Relaxed point defects in Sb16Se21S3 (P-1)

Each is one defect in a periodic cell, named by the atoms that it adds and removes. Nearby atoms may have rearranged, and its site needn't be the most stable one. Unless it was free, the lattice is the bulk crystal's, which may come from another functional.

One interstitial Ag atom (AgS6Sb32Se42, charge +2, atomic moments summing to 0.7 μB), relaxed in r2SCAN+rVV10:
81
Lattice="14.0461 -0.0598 -0.0015 -5.0119 13.1232 -0.0068 4.5357 6.5214 11.9805" pbc="T T T"
Sb 10.201 1.519 0.175
Sb -1.451 4.826 0.257
Sb 3.172 11.274 0.318
S 3.224 1.857 0.431
Sb 0.932 7.968 0.356
Se 5.242 5.021 0.653
Se 7.523 8.306 0.725
Se 9.873 11.458 0.695
Se 10.373 3.83 1.464
Se 0.964 10.404 1.509
Se 3.114 13.685 1.528
Se -1.371 7.183 1.559
Sb 2.606 4.486 1.686
Sb 7.076 10.988 1.737
Sb 13.828 1.449 1.783
Sb 4.841 7.764 1.768
Ag -2.779 13.43 2.141
Se 13.839 3.947 2.542
Se 2.189 7.065 2.53
Se 4.465 10.409 2.504
Se 6.473 13.7 2.486
Se 5.679 1.88 3.452
Se 7.927 5.191 3.481
S 10.233 8.397 3.643
Se -1.525 11.691 3.62
Sb 8.271 2.539 4.242
Sb 10.531 5.801 4.304
Sb 1.103 12.307 4.276
Se 6.669 8.476 4.447
Sb 12.745 8.832 4.354
Se -2.902 15.019 4.404
Se 4.366 5.159 4.469
Se 8.974 11.721 4.485
Se 1.486 9.578 5.309
Se 3.813 12.882 5.317
Se 11.012 3.071 5.351
S 13.108 6.401 5.445
Sb 6.633 6.079 5.636
Sb 8.942 9.291 5.648
Sb -0.592 15.872 5.597
Sb 11.143 12.59 5.743
Sb 2.295 6.667 6.368
Sb 4.484 9.999 6.359
Sb 6.782 13.237 6.354
Sb 9.041 16.541 6.385
S 0.338 12.892 6.543
Se 2.383 16.213 6.624
Se 9.618 6.37 6.667
Se 11.944 9.686 6.68
Se 4.491 7.557 7.545
Se 6.749 10.828 7.539
Se 9.07 14.135 7.508
Se 16.332 4.204 7.568
Sb 12.344 6.948 7.742
Sb 0.675 10.25 7.697
Sb 2.817 13.441 7.659
Sb 5.114 16.721 7.733
S 3.19 10.879 8.357
Se 14.989 7.531 8.487
Se 5.499 14.101 8.502
Se 7.744 17.418 8.501
Se 9.329 9.502 9.41
Se 7.06 6.17 9.467
Se 11.549 12.8 9.479
Se -0.228 16.087 9.523
Sb 6.763 8.882 10.207
Sb 8.966 12.207 10.231
Sb 4.485 5.616 10.313
Sb 11.204 15.55 10.323
Se 10.61 6.168 10.418
Se 12.833 9.467 10.407
Se 15.098 12.72 10.393
Se 3.327 15.981 10.426
Se 3.865 8.432 11.295
Se 6.205 11.573 11.316
Se 8.465 14.873 11.368
S 10.898 18.054 11.432
Sb 10.487 8.58 11.625
Sb 12.85 11.864 11.594
Sb 3.389 18.371 11.573
Sb 1.095 15.172 11.668

One interstitial Li atom (LiS6Sb32Se42, charge -1), loosely relaxed in r2SCAN+rVV10:
81
Lattice="14.0461 -0.0598 -0.0015 -5.0119 13.1232 -0.0068 4.5357 6.5214 11.9805" pbc="T T T"
Sb 0.497 8.177 0.077
Sb 10.26 1.456 0.357
Sb -1.467 4.727 0.357
S 2.967 1.52 0.469
Se 5.318 4.788 0.619
Se 7.466 8.101 0.73
Se 9.747 11.408 0.668
Li 4.092 11.653 0.753
Se 0.804 10.263 1.536
Se 10.415 3.776 1.576
Se -1.58 7.033 1.603
Se 3.124 13.817 1.562
Sb 14.243 1.027 1.739
Sb 2.43 4.459 1.797
Sb 4.646 7.641 1.902
Sb 6.974 10.773 1.872
Se 13.916 3.742 2.518
Se 2.056 6.998 2.473
Se 6.674 13.544 2.486
Se 4.428 10.199 2.669
Se 5.751 2.043 3.523
Se 8.042 5.34 3.501
Se -1.487 11.94 3.519
S 10.342 8.588 3.686
Sb 8.388 2.644 4.218
Sb 1.15 12.486 4.221
Sb 10.694 5.994 4.298
Sb 12.874 9.145 4.28
Se 4.512 5.295 4.535
Se 9.073 11.865 4.494
Se -2.775 15.238 4.475
Se 6.844 8.58 4.557
Se 11.129 3.218 5.329
Se 1.602 9.75 5.303
Se 3.906 13.036 5.296
S 13.209 6.619 5.422
Sb 6.819 6.154 5.701
Sb 9.087 9.432 5.735
Sb 11.27 12.763 5.663
Sb -0.476 16.039 5.713
Sb 14.275 3.467 6.271
Sb 2.404 6.803 6.321
Sb 4.634 10.121 6.315
Sb 6.889 13.377 6.315
S 0.436 13.015 6.516
Se 2.505 16.344 6.634
Se 9.744 6.556 6.665
Se 12.107 9.864 6.667
Se 4.58 7.705 7.537
Se 6.866 10.989 7.546
Se 9.142 14.284 7.541
Se 16.412 4.371 7.589
Sb 12.5 7.178 7.723
Sb 0.836 10.441 7.694
Sb 2.954 13.606 7.657
Sb 5.294 16.894 7.73
S 3.334 11.019 8.332
Se 7.882 17.595 8.408
Se 15.12 7.691 8.46
Se 5.595 14.239 8.468
Se 6.852 5.999 9.464
Se 9.283 9.298 9.478
Se 11.529 12.669 9.466
Se -0.326 15.92 9.521
Sb 6.614 8.776 10.275
Sb 8.925 11.965 10.258
Sb -0.726 18.555 10.288
Se 10.295 6.106 10.352
Se 15.062 12.571 10.403
Sb 11.063 15.326 10.38
Se 12.778 9.334 10.456
Se 3.14 15.916 10.484
Sb 6.701 17.131 11.212
Se 3.946 8.217 11.334
Se 6.245 11.403 11.317
Se 8.489 14.592 11.415
Sb 12.752 11.764 11.605
S 10.768 17.849 11.559
Sb 10.543 8.521 11.723
Sb 14.985 14.924 11.677
Sb 2.992 18.511 11.719

One interstitial Li atom (LiS6Sb32Se42, atomic moments summing to 0.5 μB), relaxed in r2SCAN+rVV10:
81
Lattice="14.0461 -0.0598 -0.0015 -5.0119 13.1232 -0.0068 4.5357 6.5214 11.9805" pbc="T T T"
Sb 10.232 1.514 0.337
Sb -1.426 4.637 0.329
Sb 0.687 7.869 0.38
S 2.952 1.589 0.476
Se 5.294 4.8 0.595
Se 9.778 11.372 0.635
Se 7.424 8.113 0.725
Li 4.338 11.799 0.848
Se 0.789 10.222 1.526
Se 3.11 13.812 1.541
Se 10.413 3.812 1.58
Se -1.498 6.977 1.601
Sb 14.208 0.991 1.744
Sb 2.469 4.323 1.732
Sb 4.711 7.648 1.835
Sb 7.016 10.739 1.859
Se 13.924 3.678 2.495
Se 2.072 6.934 2.528
Se 6.645 13.535 2.465
Se 4.451 10.191 2.626
Se 5.739 2.042 3.513
Se 8.031 5.329 3.5
Se -1.483 11.942 3.509
S 10.341 8.59 3.665
Sb 8.359 2.651 4.214
Sb 1.15 12.48 4.227
Sb 10.676 5.96 4.338
Sb 12.839 9.153 4.29
Se 4.481 5.319 4.492
Se 6.828 8.583 4.528
Se 9.061 11.888 4.488
Se -2.804 15.252 4.459
Se 11.11 3.247 5.338
Se 1.599 9.751 5.316
Se 3.912 13.035 5.317
S 13.195 6.615 5.444
Sb 6.775 6.176 5.676
Sb 9.076 9.441 5.694
Sb 11.267 12.766 5.652
Sb -0.538 16.071 5.669
Sb 14.235 3.495 6.321
Sb 4.585 10.15 6.326
Sb 6.885 13.382 6.348
Sb 2.374 6.825 6.362
S 0.436 13.021 6.52
Se 2.506 16.336 6.639
Se 9.715 6.569 6.672
Se 12.074 9.874 6.667
Se 4.573 7.708 7.533
Se 6.851 10.997 7.542
Se 16.409 4.375 7.598
Se 9.147 14.287 7.553
Sb 12.491 7.162 7.742
Sb 0.81 10.467 7.691
Sb 2.942 13.63 7.664
Sb 5.229 16.904 7.722
S 3.314 11.02 8.343
Se 7.855 17.597 8.445
Se 15.099 7.699 8.487
Se 5.587 14.273 8.498
Se 9.268 9.312 9.444
Se 6.876 6.015 9.461
Se 11.525 12.667 9.454
Se -0.326 15.902 9.496
Sb 8.934 11.987 10.213
Sb 6.592 8.749 10.258
Sb 11.089 15.341 10.34
Sb -0.716 18.559 10.268
Se 10.3 6.117 10.359
Se 15.086 12.554 10.375
Se 12.751 9.351 10.457
Se 3.196 15.906 10.482
Se 3.944 8.187 11.32
Se 6.206 11.416 11.311
Se 8.436 14.626 11.39
Sb 6.787 17.361 11.389
S 10.83 17.841 11.526
Sb 12.798 11.759 11.583
Sb 15.044 14.931 11.617
Sb 10.446 8.586 11.715
Sb 2.992 18.386 11.69

One interstitial Li atom (LiS12Sb64Se84, charge +1), relaxed in r2SCAN+rVV10:
161
Lattice="9.0341 13.0634 -0.0082 -9.5104 6.5812 11.982 9.5476 -6.6018 11.9873" pbc="T T T"
Sb 0.241 1.078 1.716
Sb 2.475 4.274 1.693
Sb 7.041 10.833 1.717
Sb 4.715 7.596 1.755
Se -0.144 3.726 2.516
Se 2.113 6.959 2.539
Se 4.402 10.26 2.51
Se 6.664 13.502 2.501
Se 2.222 2.091 4.422
Se 6.784 8.602 4.436
Se 4.466 5.309 4.471
Se 9.041 11.879 4.461
Se 1.574 9.714 5.342
Se 3.895 13.02 5.34
Se -2.942 3.283 5.368
S -0.838 6.603 5.456
Sb 2.225 -0.31 5.625
Sb 4.481 2.917 5.63
Sb 6.748 6.205 5.62
Sb 9.054 9.424 5.623
Sb 0.142 3.551 6.35
Sb 4.555 10.13 6.342
Sb 2.357 6.79 6.361
Sb 6.874 13.353 6.353
S 5.4 -0.101 6.541
Se 7.503 3.221 6.624
Se 9.72 6.543 6.649
Se 12.035 9.831 6.654
Se 0.105 1.19 7.533
Se 4.557 7.691 7.519
Se 6.814 10.96 7.533
Se 2.346 4.398 7.577
Sb 5.761 -2.691 7.698
Sb 7.905 0.483 7.661
Sb 12.457 7.122 7.728
Sb 0.766 10.419 7.722
Sb 2.91 13.59 7.685
Sb -3.796 3.818 7.788
Sb 10.22 3.76 7.754
Sb -1.579 7.149 7.771
S 8.269 -2.111 8.363
S 3.275 10.999 8.363
Se 10.571 1.126 8.507
Se 12.837 4.429 8.524
Se -1.183 4.47 8.496
Se 1.043 7.72 8.506
Se 15.081 7.678 8.489
Se 5.579 14.247 8.515
Se 9.181 9.322 9.44
Se 2.438 -0.44 9.456
Se 4.693 2.784 9.482
Se 6.91 6.073 9.454
Sb 6.546 8.745 10.194
Sb 8.868 11.992 10.226
Sb 2.077 2.237 10.295
Sb 4.296 5.431 10.276
Se 5.981 -0.503 10.433
Se 8.231 2.783 10.449
Se 10.491 6.023 10.408
Se -3.556 6.08 10.435
Se -1.338 9.325 10.449
Se 12.718 9.281 10.431
Se 0.971 12.619 10.415
Se 3.229 15.92 10.458
Se 8.862 -4.933 11.34
Se 11.133 -1.65 11.329
Se 3.825 8.206 11.314
Se 6.098 11.492 11.303
Se 13.404 1.596 11.362
Se -0.649 1.655 11.374
S 1.742 4.829 11.448
S 15.79 4.762 11.437
Sb 3.709 -1.355 11.614
Sb 8.244 5.176 11.587
Sb -5.812 5.258 11.622
Sb 10.492 8.433 11.592
Sb -3.58 8.492 11.623
Sb -1.31 11.771 11.591
Sb 0.969 15.026 11.631
Sb 5.988 1.898 11.652
Sb 8.118 -1.99 12.334
Sb 12.657 4.54 12.333
Sb -1.394 4.605 12.343
Sb 14.895 7.772 12.337
Sb 0.814 7.86 12.321
Sb 3.07 11.158 12.308
Sb 5.348 14.412 12.34
Sb 10.397 1.268 12.368
S 7.312 8.242 12.477
S -6.704 8.269 12.517
Se 5.227 4.864 12.638
Se -4.311 11.433 12.588
Se 9.714 11.38 12.603
Se -2.048 14.681 12.622
Se 0.225 17.968 12.617
Se 2.957 1.562 12.655
Se 5.858 -2.89 13.496
Se 8.119 0.42 13.541
Se 10.418 3.71 13.505
Se -3.628 3.767 13.52
Se 12.637 6.947 13.52
Se -1.409 7.009 13.537
Se 0.831 10.248 13.49
Se 3.089 13.557 13.531
Sb 2.539 4.286 13.713
Sb 4.68 7.637 13.703
Sb 6.944 10.882 13.681
Sb 0.222 1.062 13.752
Se -0.102 3.723 14.512
Se 2.129 6.97 14.491
Se 4.342 10.284 14.505
Se 6.627 13.511 14.518
Li 8.19 7.574 14.568
Se -3.762 8.608 15.449
Se -1.479 11.904 15.442
Se 3.556 -1.231 15.473
Se 8.091 5.24 15.513
Se -5.991 5.351 15.463
Se 10.346 8.531 15.494
S 5.853 1.989 15.629
S 0.82 15.142 15.595
Sb -3.369 5.923 16.231
Sb 13.051 9.212 16.248
Sb -1.152 9.269 16.199
Sb 6.167 -0.58 16.295
Sb 8.389 2.445 16.319
Sb 10.744 5.814 16.278
Sb 1.186 12.546 16.294
Sb 3.33 15.722 16.257
Se 2.297 2.049 16.433
Se 6.767 8.603 16.418
Se 9.025 11.825 16.45
Se 4.557 5.315 16.451
Se -2.946 3.2 17.304
Se -0.63 6.487 17.306
Se 1.582 9.811 17.337
S 3.69 13.13 17.424
Sb 2.251 -0.335 17.633
Sb 4.555 2.876 17.63
Sb 6.754 6.187 17.635
Sb 9.039 9.45 17.634
Sb 0.036 3.604 18.337
Sb 2.346 6.821 18.331
Sb 6.875 13.33 18.334
Sb 4.575 10.137 18.361
S 9.967 6.396 18.549
Se 7.558 3.268 18.65
Se 12.064 9.724 18.611
Se 5.236 -0.011 18.655
Se 0.052 1.153 19.501
Se 2.308 4.426 19.514
Se 4.627 7.721 19.478
Se 6.873 10.927 19.526
Se 4.685 2.771 21.441
Se 6.973 6.075 21.416
Se 9.234 9.306 21.443
Se 2.421 -0.471 21.457
Sb 2.046 2.199 22.235
Sb 4.37 5.436 22.195
Sb 8.844 11.953 22.238
Sb 6.611 8.76 22.254

One interstitial Cu atom (CuS6Sb32Se42, charge +3), relaxed in r2SCAN+rVV10:
81
Lattice="14.0461 -0.0598 -0.0015 -5.0119 13.1232 -0.0068 4.5357 6.5214 11.9805" pbc="T T T"
Sb 10.314 1.261 0.325
Sb -1.477 4.57 0.295
Sb 0.882 7.895 0.344
Sb 3.079 11.175 0.317
S 2.785 1.68 0.541
Se 5.216 4.868 0.632
Se 7.429 8.107 0.718
Se 9.723 11.413 0.699
Se 10.35 3.641 1.517
Se 0.874 10.304 1.519
Se 3.066 13.565 1.546
Sb 2.555 4.197 1.605
Se -1.429 6.993 1.616
Sb 14.293 0.901 1.663
Sb 4.83 7.64 1.72
Sb 6.961 10.883 1.764
Se 13.918 3.702 2.499
Se 2.081 6.924 2.536
Se 4.38 10.276 2.493
Se 6.642 13.516 2.474
Cu 0 6.007 3.343
Se 5.732 2.04 3.506
Se 7.952 5.324 3.483
Se -1.513 11.967 3.483
S 10.267 8.599 3.596
Sb 8.325 2.702 4.274
Sb 10.563 6.009 4.283
Sb 12.762 9.241 4.263
Sb 1.111 12.497 4.271
Se 6.715 8.593 4.43
Se 9.02 11.908 4.433
Se -2.821 15.249 4.398
Se 4.426 5.307 4.464
Se 11.084 3.25 5.294
S 13.131 6.603 5.312
Se 1.526 9.745 5.271
Se 3.866 13.035 5.3
Sb 8.996 9.448 5.613
Sb 11.207 12.795 5.637
Sb 6.681 6.218 5.663
Sb -0.586 16.062 5.658
Sb 14.195 3.492 6.339
Sb 2.386 6.783 6.347
Sb 4.551 10.141 6.329
Sb 6.863 13.373 6.32
S 0.384 13.021 6.561
Se 9.686 6.583 6.653
Se 11.982 9.853 6.657
Se 2.476 16.363 6.662
Se 4.555 7.701 7.535
Se 6.82 10.979 7.517
Se 9.132 14.264 7.525
Se 16.411 4.346 7.593
Sb 0.74 10.44 7.648
Sb 12.483 7.092 7.715
Sb 2.906 13.603 7.653
Sb 5.226 16.896 7.686
S 3.248 11.009 8.321
Se 15.069 7.675 8.442
Se 7.841 17.562 8.441
Se 5.566 14.266 8.465
Se 6.921 6.056 9.514
Se 9.193 9.316 9.485
Se 11.5 12.636 9.484
Se -0.335 15.919 9.548
Sb 6.568 8.748 10.223
Sb 8.883 11.963 10.213
Sb 11.099 15.309 10.317
Sb -0.711 18.572 10.292
Se 10.519 6.022 10.401
Se 12.732 9.268 10.415
Se 15.067 12.571 10.426
Se 3.237 15.891 10.461
Se 3.839 8.224 11.336
Se 6.146 11.462 11.28
Se 8.343 14.72 11.376
S 10.783 17.892 11.438
Sb 10.536 8.4 11.637
Sb 12.783 11.675 11.606
Sb 15.062 14.949 11.641
Sb 3.279 18.299 11.624

One interstitial Cu atom (CuS6Sb32Se42, charge -1), loosely relaxed in r2SCAN+rVV10:
81
Lattice="14.0461 -0.0598 -0.0015 -5.0119 13.1232 -0.0068 4.5357 6.5214 11.9805" pbc="T T T"
Sb 0.6 7.997 0.297
Sb 10.262 1.341 0.388
Sb -1.469 4.66 0.365
S 2.892 1.607 0.523
Se 5.282 4.83 0.617
Cu 4.079 11.718 0.614
Se 7.446 8.118 0.724
Se 9.73 11.38 0.657
Se 0.792 10.256 1.527
Se 10.398 3.756 1.571
Se -1.54 7.004 1.618
Se 3.106 13.696 1.564
Sb 14.285 1.031 1.733
Sb 2.488 4.383 1.73
Sb 4.673 7.686 1.864
Sb 6.959 10.822 1.87
Se 13.94 3.703 2.502
Se 2.067 6.981 2.487
Se 6.682 13.552 2.514
Se 4.381 10.27 2.556
Se 5.764 2.043 3.514
Se 8.049 5.343 3.497
Se -1.474 11.949 3.522
S 10.34 8.588 3.671
Sb 8.408 2.672 4.228
Sb 1.165 12.489 4.218
Sb 10.697 5.968 4.329
Sb 12.856 9.159 4.279
Se 4.501 5.308 4.502
Se 6.823 8.601 4.517
Se 9.068 11.881 4.49
Se -2.778 15.247 4.463
Se 1.593 9.757 5.312
Se 3.915 13.047 5.311
Se 11.116 3.239 5.353
S 13.203 6.627 5.432
Sb 6.792 6.183 5.671
Sb 9.084 9.435 5.704
Sb 11.267 12.767 5.659
Sb -0.48 16.059 5.686
Sb 14.281 3.479 6.262
Sb 2.386 6.821 6.34
Sb 4.607 10.14 6.309
Sb 6.882 13.39 6.33
S 0.448 13.024 6.521
Se 2.51 16.356 6.631
Se 9.73 6.567 6.669
Se 12.087 9.876 6.667
Se 4.575 7.715 7.529
Se 6.85 10.997 7.536
Se 9.154 14.297 7.534
Se 16.419 4.376 7.582
Sb 12.493 7.181 7.731
Sb 0.828 10.465 7.696
Sb 2.94 13.633 7.657
Sb 5.315 16.898 7.791
S 3.323 11.031 8.333
Se 7.899 17.607 8.412
Se 15.11 7.702 8.473
Se 5.603 14.256 8.491
Se 6.865 6.01 9.479
Se 9.269 9.288 9.506
Se 11.531 12.662 9.471
Se -0.322 15.915 9.503
Sb 8.931 11.953 10.226
Sb 6.595 8.772 10.285
Sb -0.712 18.56 10.282
Se 10.324 6.115 10.39
Se 15.068 12.568 10.408
Sb 11.058 15.32 10.368
Se 12.758 9.314 10.474
Se 3.182 15.901 10.504
Sb 6.779 17.161 11.233
Se 3.927 8.203 11.337
Se 6.219 11.423 11.3
Se 8.458 14.597 11.387
Sb 12.784 11.745 11.613
S 10.695 17.87 11.567
Sb 14.981 14.949 11.656
Sb 3.051 18.372 11.69
Sb 10.537 8.513 11.753

One interstitial Cu atom (CuS6Sb32Se42, atomic moments summing to 0.6 μB), loosely relaxed in r2SCAN+rVV10:
81
Lattice="14.0461 -0.0598 -0.0015 -5.0119 13.1232 -0.0068 4.5357 6.5214 11.9805" pbc="T T T"
Sb -1.456 4.644 0.349
Sb 10.28 1.382 0.381
Sb 0.631 7.89 0.37
S 2.902 1.605 0.51
Se 5.295 4.793 0.599
Se 9.733 11.372 0.641
Se 7.451 8.115 0.712
Cu 4.206 11.789 0.702
Se 0.788 10.227 1.523
Se 10.41 3.771 1.583
Se -1.515 6.991 1.624
Se 3.122 13.69 1.564
Sb 14.283 1.013 1.738
Sb 2.479 4.337 1.732
Sb 4.684 7.662 1.827
Sb 6.98 10.802 1.851
Se 13.938 3.683 2.495
Se 2.073 6.95 2.511
Se 6.685 13.552 2.505
Se 4.384 10.238 2.551
Se 5.757 2.045 3.497
Se 8.043 5.345 3.499
Se -1.474 11.947 3.515
S 10.337 8.599 3.659
Sb 8.394 2.681 4.232
Sb 1.162 12.494 4.226
Sb 10.685 5.987 4.334
Sb 12.849 9.16 4.293
Se 4.489 5.322 4.485
Se 6.808 8.609 4.502
Se 9.058 11.89 4.486
Se -2.792 15.248 4.457
Se 11.106 3.254 5.343
Se 1.591 9.757 5.319
Se 3.916 13.053 5.315
S 13.2 6.623 5.443
Sb 6.774 6.198 5.663
Sb 9.068 9.447 5.683
Sb 11.267 12.766 5.652
Sb -0.503 16.069 5.658
Sb 14.269 3.486 6.3
Sb 4.593 10.154 6.325
Sb 2.377 6.828 6.356
Sb 6.882 13.39 6.355
S 0.439 13.031 6.521
Se 2.508 16.358 6.63
Se 9.718 6.573 6.674
Se 12.074 9.873 6.672
Se 4.573 7.721 7.533
Se 6.847 10.999 7.548
Se 9.158 14.288 7.545
Se 16.42 4.377 7.591
Sb 12.492 7.172 7.74
Sb 0.813 10.466 7.697
Sb 2.938 13.626 7.661
Sb 5.267 16.916 7.743
S 3.314 11.031 8.346
Se 7.874 17.6 8.434
Se 15.104 7.702 8.486
Se 5.592 14.279 8.503
Se 6.874 6.019 9.474
Se 9.26 9.286 9.475
Se 11.538 12.654 9.464
Se -0.323 15.904 9.49
Sb 8.928 11.955 10.216
Sb 6.579 8.769 10.279
Sb 11.075 15.29 10.339
Sb -0.696 18.567 10.259
Se 10.326 6.101 10.39
Se 15.077 12.56 10.399
Se 12.75 9.32 10.473
Se 3.199 15.906 10.494
Se 3.927 8.197 11.339
Se 6.22 11.419 11.305
Se 8.44 14.598 11.368
Sb 6.842 17.282 11.366
S 10.707 17.868 11.548
Sb 12.8 11.74 11.611
Sb 15.001 14.948 11.626
Sb 10.482 8.563 11.721
Sb 3.036 18.359 11.69

One interstitial Cu atom (CuS6Sb32Se42, charge +2, atomic moments summing to 0.7 μB), relaxed in r2SCAN+rVV10:
81
Lattice="14.0461 -0.0598 -0.0015 -5.0119 13.1232 -0.0068 4.5357 6.5214 11.9805" pbc="T T T"
Sb 10.329 1.253 0.331
Sb -1.467 4.564 0.299
Sb 0.896 7.887 0.347
Sb 3.091 11.167 0.321
S 2.789 1.683 0.538
Se 5.205 4.867 0.624
Se 7.43 8.113 0.699
Se 9.717 11.411 0.684
Se 10.35 3.641 1.506
Se 0.877 10.302 1.512
Se 3.075 13.559 1.539
Sb 2.547 4.198 1.638
Se -1.42 6.988 1.601
Sb 14.301 0.894 1.684
Sb 4.843 7.631 1.737
Sb 6.97 10.878 1.773
Se 13.905 3.698 2.508
Se 2.085 6.931 2.544
Se 4.382 10.274 2.5
Se 6.648 13.517 2.484
Cu -0.002 6.014 3.353
Se 5.732 2.038 3.485
Se 7.959 5.325 3.469
Se -1.51 11.957 3.475
S 10.265 8.599 3.583
Sb 8.337 2.695 4.238
Sb 12.77 9.226 4.249
Sb 1.119 12.489 4.243
Sb 10.572 6.004 4.279
Se 6.718 8.6 4.441
Se 9.015 11.906 4.444
Se -2.824 15.248 4.409
Se 4.424 5.313 4.469
Se 11.08 3.259 5.314
S 13.129 6.599 5.328
Se 1.516 9.74 5.285
Se 3.87 13.037 5.31
Sb 6.698 6.212 5.646
Sb 9.009 9.439 5.608
Sb 11.218 12.784 5.622
Sb -0.573 16.054 5.635
Sb 14.183 3.502 6.349
Sb 4.536 10.155 6.34
Sb 6.847 13.383 6.334
Sb 2.38 6.793 6.356
S 0.386 13.019 6.535
Se 9.681 6.581 6.639
Se 11.993 9.851 6.641
Se 2.486 16.356 6.632
Se 4.553 7.706 7.534
Se 6.811 10.983 7.518
Se 9.129 14.267 7.521
Se 16.411 4.348 7.585
Sb 12.487 7.084 7.734
Sb 0.735 10.446 7.656
Sb 2.896 13.607 7.651
Sb 5.22 16.905 7.706
S 3.244 11.012 8.34
Se 15.066 7.678 8.456
Se 5.555 14.273 8.477
Se 7.843 17.559 8.466
Se 6.918 6.057 9.501
Se 9.189 9.32 9.482
Se 11.496 12.635 9.467
Se -0.335 15.92 9.537
Sb 6.563 8.748 10.224
Sb 8.875 11.972 10.207
Sb 11.098 15.307 10.296
Sb -0.712 18.578 10.278
Se 10.509 6.027 10.405
Se 12.724 9.272 10.417
Se 15.061 12.574 10.434
Se 3.234 15.894 10.466
Se 6.15 11.458 11.303
Se 3.846 8.214 11.352
Se 8.354 14.718 11.392
S 10.784 17.89 11.448
Sb 10.523 8.409 11.634
Sb 12.772 11.685 11.599
Sb 15.053 14.956 11.637
Sb 3.266 18.304 11.619

One interstitial Cu atom (CuS12Sb64Se84, charge +1), relaxed in r2SCAN+rVV10:
161
Lattice="9.0341 13.0634 -0.0082 -9.5104 6.5812 11.982 9.5476 -6.6018 11.9873" pbc="T T T"
Sb 7.029 10.845 1.74
Sb 0.185 1.069 1.772
Sb 4.721 7.668 1.799
Sb 2.248 4.492 1.888
Se 4.383 10.295 2.527
Se 6.641 13.524 2.516
Se -0.264 3.774 2.564
Se 2.024 7.082 2.582
Se 2.174 2.093 4.435
Se 4.453 5.341 4.473
Se 6.775 8.605 4.452
Se 9.037 11.879 4.465
Se 1.558 9.742 5.31
Se 3.866 13.031 5.317
Se -2.951 3.282 5.351
S -0.841 6.603 5.436
Sb 2.21 -0.301 5.637
Sb 4.405 2.962 5.635
Sb 6.74 6.209 5.635
Sb 9.042 9.432 5.637
Sb 0.075 3.578 6.353
Sb 2.34 6.818 6.352
Sb 4.539 10.146 6.352
Sb 6.843 13.361 6.353
S 5.386 -0.092 6.507
Se 7.482 3.22 6.589
Se 9.711 6.551 6.656
Se 12.022 9.828 6.657
Se 0.078 1.194 7.524
Se 4.547 7.7 7.521
Se 6.805 10.969 7.537
Sb 7.892 0.488 7.635
Se 2.338 4.414 7.551
Sb 5.748 -2.678 7.693
Sb 12.454 7.107 7.729
Sb -1.576 7.154 7.723
Sb 0.751 10.43 7.686
Sb 2.892 13.609 7.659
Sb -3.808 3.815 7.755
Sb 10.214 3.76 7.753
S 8.252 -2.099 8.36
S 3.257 11.016 8.357
Se 10.548 1.131 8.512
Se 12.82 4.412 8.497
Se -1.195 4.477 8.513
Se 1.04 7.737 8.491
Se 15.075 7.701 8.486
Se 5.55 14.247 8.509
Se 2.444 -0.445 9.437
Se 4.699 2.784 9.455
Se 6.923 6.068 9.463
Se 9.194 9.313 9.454
Sb 6.56 8.741 10.247
Sb 8.876 11.971 10.209
Sb 2.082 2.232 10.28
Sb 4.316 5.432 10.259
Se 5.983 -0.505 10.426
Se -3.558 5.999 10.407
Se 10.492 6.028 10.434
Se -1.215 9.377 10.406
Se 0.997 12.628 10.415
Se 8.237 2.801 10.471
Se 12.716 9.27 10.452
Se 3.218 15.896 10.461
Se 3.865 8.187 11.337
Se 6.133 11.469 11.325
Se 8.904 -4.916 11.37
Se 11.147 -1.662 11.405
Se 13.387 1.58 11.396
Se -0.64 1.651 11.372
S 1.747 4.824 11.449
S 15.782 4.78 11.458
Sb 3.701 -1.354 11.604
Sb 5.97 1.907 11.641
Sb 8.234 5.207 11.624
Sb -3.353 8.359 11.568
Sb 10.481 8.433 11.627
Sb -1.261 11.774 11.631
Sb 1.005 15.003 11.637
Sb -5.823 5.24 11.656
Sb 8.059 -1.947 12.299
Sb 10.322 1.318 12.32
Sb -1.354 4.557 12.332
Sb 12.649 4.555 12.315
Sb 0.91 7.825 12.334
Sb 14.89 7.798 12.321
Sb 3.118 11.135 12.33
Sb 5.378 14.384 12.363
S 7.357 8.2 12.515
Se 2.971 1.555 12.636
Se 5.243 4.842 12.626
S -6.651 8.097 12.572
Se 9.742 11.374 12.592
Se -4.218 11.465 12.674
Se -2.089 14.698 12.679
Se 0.208 17.998 12.661
Cu -4.999 9.317 13.448
Se 5.847 -2.875 13.5
Se 8.079 0.444 13.529
Se 10.416 3.721 13.504
Se -3.607 3.753 13.515
Se -1.373 6.996 13.489
Se 12.656 6.953 13.519
Se 0.872 10.226 13.5
Se 3.109 13.535 13.547
Sb 2.554 4.284 13.715
Sb 4.797 7.6 13.704
Sb 7.017 10.794 13.682
Sb 0.222 1.046 13.755
Se -0.086 3.714 14.518
Se 2.185 6.955 14.504
Se 4.403 10.245 14.501
Se 6.655 13.47 14.521
Se -3.812 8.628 15.432
Se -1.472 11.924 15.446
Se 3.527 -1.213 15.461
Se -6.011 5.336 15.465
Se 8.046 5.292 15.471
Se 10.282 8.551 15.452
S 5.825 2.021 15.616
S 0.809 15.146 15.602
Sb -3.395 5.864 16.211
Sb 10.67 5.869 16.23
Sb 12.89 9.212 16.206
Sb -1.093 9.308 16.189
Sb 6.187 -0.574 16.308
Sb 8.334 2.605 16.271
Sb 1.186 12.566 16.298
Sb 3.314 15.71 16.262
Se 2.282 2.066 16.445
Se 6.751 8.614 16.417
Se 4.538 5.332 16.462
Se 9.001 11.835 16.462
Se -2.957 3.214 17.289
Se -0.627 6.479 17.291
Se 1.551 9.81 17.316
S 3.687 13.129 17.42
Sb 2.243 -0.33 17.625
Sb 4.55 2.885 17.631
Sb 6.75 6.217 17.621
Sb 9.01 9.441 17.616
Sb 4.632 10.085 18.341
Sb 6.889 13.324 18.344
Sb 0.049 3.602 18.354
Sb 2.349 6.805 18.354
S 9.931 6.421 18.521
Se 5.221 0 18.65
Se 12.039 9.746 18.612
Se 7.536 3.286 18.651
Se 0.05 1.152 19.529
Se 4.622 7.709 19.522
Se 2.301 4.424 19.558
Se 6.859 10.939 19.554
Se 2.423 -0.485 21.48
Se 4.75 2.75 21.474
Se 6.979 6.08 21.469
Se 9.213 9.316 21.487
Sb 2.144 2.175 22.292
Sb 4.404 5.382 22.264
Sb 6.596 8.759 22.291
Sb 8.836 11.974 22.271
